Relaxed structures from a DFT study of Pd on Ti's site at the top of the slip by 1/2[1-10] on (110) in TiN (Fm-3m)

They can include metastable forms and reference structures, such as a clean host or a free molecule. Learned potentials proposed many of the starting structures, and made any amorphous part.

A guest at one site (N60PdTi59), relaxed in r2SCAN with the slip held:
120
Lattice="5.9855 -4.2324 0 5.9855 4.2324 0 0 -2.1162 22.8036" pbc="T T T"
Ti 7.486 -2.116 0.772
N 1.498 0.002 0.807
N 4.489 0 0.809
N 7.484 -0.002 0.808
N 10.475 0.001 0.809
Ti 4.531 2.116 0.85
Ti 7.476 2.116 0.791
Ti 4.442 -2.116 0.863
Ti 5.983 -4.222 2.318
N 2.974 -2.116 2.324
N 5.986 -2.116 2.312
N 8.978 -2.116 2.309
Ti 2.998 0.01 2.311
Ti 5.984 -0.01 2.317
Ti 8.982 -0.011 2.31
N 6 2.116 2.324
Ti 4.485 -2.116 3.806
Ti 7.48 -2.116 3.79
N 1.497 0.002 3.802
N 4.488 0 3.801
N 7.482 -0.002 3.803
N 10.474 0 3.801
Ti 4.492 2.117 3.803
Ti 7.483 2.116 3.776
Ti 5.983 -4.234 5.289
N 2.991 -2.116 5.299
N 5.987 -2.116 5.295
N 8.978 -2.116 5.294
Ti 2.995 0 5.287
Ti 5.981 0.001 5.288
Ti 8.982 0 5.286
N 5.987 2.116 5.298
Ti 4.491 -2.116 6.799
Ti 7.482 -2.115 6.796
N 1.496 0 6.783
N 4.49 0 6.784
N 7.482 -0.001 6.783
N 10.474 0 6.784
Ti 4.488 2.116 6.799
Ti 7.482 2.115 6.797
Ti 5.986 -4.234 8.29
N 2.993 -2.116 8.302
N 5.986 -2.116 8.303
N 8.977 -2.116 8.303
Ti 2.991 -0.001 8.289
Ti 5.985 0.002 8.292
Ti 8.978 0.002 8.291
N 5.985 2.116 8.302
Ti 4.489 -2.115 9.696
Ti 7.481 -2.117 9.699
N 1.497 0 9.711
N 4.488 0 9.711
N 7.482 -0.001 9.712
N 10.475 0 9.711
Ti 4.489 2.116 9.696
Ti 7.482 2.117 9.699
Ti 4.491 -4.232 11.702
Ti 7.481 -4.234 11.707
N 1.497 -2.118 11.688
N 4.489 -2.115 11.685
N 7.483 -2.114 11.688
N 10.476 -2.116 11.685
Ti 4.486 0.001 11.703
Ti 7.481 0 11.705
N 5.986 -4.232 13.096
Ti 2.996 -2.116 13.104
Ti 5.984 -2.118 13.1
Ti 8.981 -2.116 13.103
N 2.992 0 13.096
N 5.987 0 13.091
N 8.976 0 13.089
Ti 5.984 2.118 13.102
Ti 4.486 -4.233 14.587
Ti 7.483 -4.232 14.6
N 1.494 -2.113 14.613
N 4.489 -2.117 14.616
N 7.48 -2.119 14.613
N 10.474 -2.115 14.616
Ti 4.492 0 14.594
Ti 7.485 -0.001 14.626
N 5.992 -4.233 16.101
Ti 2.989 -2.096 16.12
Ti 5.985 -2.126 16.119
Ti 8.976 -2.136 16.12
N 2.989 0 16.107
N 6.004 0 16.089
N 8.961 0 16.088
Ti 5.987 2.126 16.119
Ti 4.42 -4.232 17.538
Ti 7.494 -4.233 17.625
N 1.501 -2.108 17.622
N 4.493 -2.112 17.607
N 7.486 -2.124 17.622
N 10.478 -2.12 17.608
Ti 4.535 0 17.554
Ti 7.477 0 17.626
N 5.805 -4.234 18.95
N 3.148 -0.001 19.023
Ti 3.006 -2.089 19.113
Ti 5.982 -2.137 19.099
Ti 8.993 -2.143 19.114
N 5.994 0 19.105
N 8.972 0 19.111
Ti 5.983 2.138 19.099
Pd 7.295 -4.226 20.293
Ti 4.519 -4.233 20.629
N 4.512 -2.122 20.615
N 10.498 -2.113 20.615
Ti 4.509 -0.001 20.626
Ti 7.486 -0.001 20.595
N 1.54 -2.233 20.661
N 7.525 -2.001 20.662
Ti 2.985 -2.085 22.095
Ti 5.991 -2.149 22.117
Ti 8.97 -2.147 22.096
N 5.986 0 22.114
N 8.986 0 22.115
Ti 5.991 2.149 22.116
N 5.903 -4.233 22.245
N 3.072 0 22.201

A guest at one site (N60PdTi59), relaxed in r2SCAN with the slip held:
120
Lattice="5.9855 -4.2324 0 5.9855 4.2324 0 0 -2.1162 22.8036" pbc="T T T"
Ti 4.496 -2.089 0.796
Ti 7.476 -2.088 0.81
N 1.496 0 0.808
N 10.47 0 0.809
Ti 4.496 2.089 0.797
Ti 7.475 2.088 0.81
N 4.41 0 0.899
N 7.565 0 0.931
Ti 5.988 -4.232 2.304
N 2.992 -2.116 2.31
N 5.984 -2.115 2.309
N 8.977 -2.117 2.31
Ti 5.983 -0.001 2.282
N 5.984 2.114 2.309
Ti 2.956 -0.001 2.359
Ti 9.018 0.001 2.369
Ti 4.486 -2.109 3.794
Ti 7.482 -2.109 3.798
N 1.481 0 3.82
N 4.489 0 3.804
N 7.482 0 3.807
N 10.492 0 3.821
Ti 4.487 2.109 3.793
Ti 7.481 2.109 3.798
Ti 5.984 -4.232 5.274
N 2.993 -2.116 5.3
N 5.985 -2.114 5.302
N 8.978 -2.116 5.3
Ti 2.994 0.001 5.298
Ti 5.987 -0.001 5.286
Ti 8.977 0 5.3
N 5.985 2.114 5.302
Ti 4.487 -2.117 6.804
Ti 7.483 -2.118 6.806
N 1.496 0 6.79
N 4.489 0 6.787
N 7.481 0 6.787
N 10.476 0 6.79
Ti 4.488 2.117 6.804
Ti 7.484 2.118 6.805
Ti 5.985 -4.233 8.295
N 2.993 -2.116 8.307
N 5.985 -2.116 8.307
N 8.978 -2.117 8.307
Ti 2.996 0 8.3
Ti 5.985 0.002 8.292
Ti 8.975 0.001 8.299
N 5.985 2.116 8.307
Ti 4.49 -2.117 9.699
Ti 7.481 -2.117 9.699
N 1.496 0 9.716
N 4.49 0 9.716
N 7.481 0 9.716
N 10.475 -0.001 9.716
Ti 4.488 2.117 9.7
Ti 7.482 2.117 9.7
Ti 4.488 -4.232 11.707
Ti 7.482 -4.232 11.707
N 1.496 -2.116 11.691
N 4.491 -2.116 11.689
N 7.481 -2.116 11.69
N 10.475 -2.116 11.691
Ti 4.49 0 11.707
Ti 7.481 0 11.706
N 5.985 -4.233 13.102
Ti 2.999 -2.116 13.113
Ti 5.986 -2.117 13.119
Ti 8.973 -2.117 13.114
N 2.992 0 13.1
N 5.985 0.001 13.102
N 8.978 0.001 13.1
Ti 5.985 2.116 13.108
Ti 4.487 -4.237 14.602
Ti 7.483 -4.238 14.599
N 1.494 -2.116 14.617
N 4.487 -2.116 14.619
N 7.484 -2.116 14.619
N 10.478 -2.116 14.616
Ti 4.487 0.005 14.601
Ti 7.484 0.005 14.598
N 5.987 -4.23 16.106
Ti 2.997 -2.117 16.111
Ti 5.985 -2.115 16.106
Ti 8.975 -2.116 16.105
N 2.993 0.001 16.107
N 5.987 -0.003 16.106
N 8.978 -0.001 16.107
Ti 5.982 2.115 16.138
Ti 4.492 -4.216 17.618
Ti 7.48 -4.223 17.615
N 1.479 -2.116 17.589
N 4.492 -2.117 17.606
N 7.475 -2.116 17.603
N 10.492 -2.116 17.588
Ti 4.491 -0.016 17.617
Ti 7.481 -0.009 17.615
Ti 2.948 -2.115 19.036
Ti 9.039 -2.118 19.024
N 5.983 -4.225 19.116
Ti 5.977 -2.116 19.086
N 2.991 -0.003 19.105
N 5.983 -0.007 19.116
N 8.975 0.003 19.105
Ti 5.988 2.116 19.101
N 4.322 -2.116 20.518
N 7.67 -2.116 20.467
Ti 4.475 -4.203 20.617
Ti 7.488 -4.206 20.606
N 1.483 -2.116 20.608
N 10.485 -2.116 20.611
Ti 4.474 -0.029 20.617
Ti 7.49 -0.026 20.605
Pd 6.11 -2.115 21.751
Ti 2.993 -2.116 22.125
Ti 8.944 -2.116 22.129
N 2.978 0.003 22.114
N 8.963 -0.003 22.113
Ti 5.982 2.116 22.09
N 5.957 -4.35 22.162
N 5.957 0.117 22.163
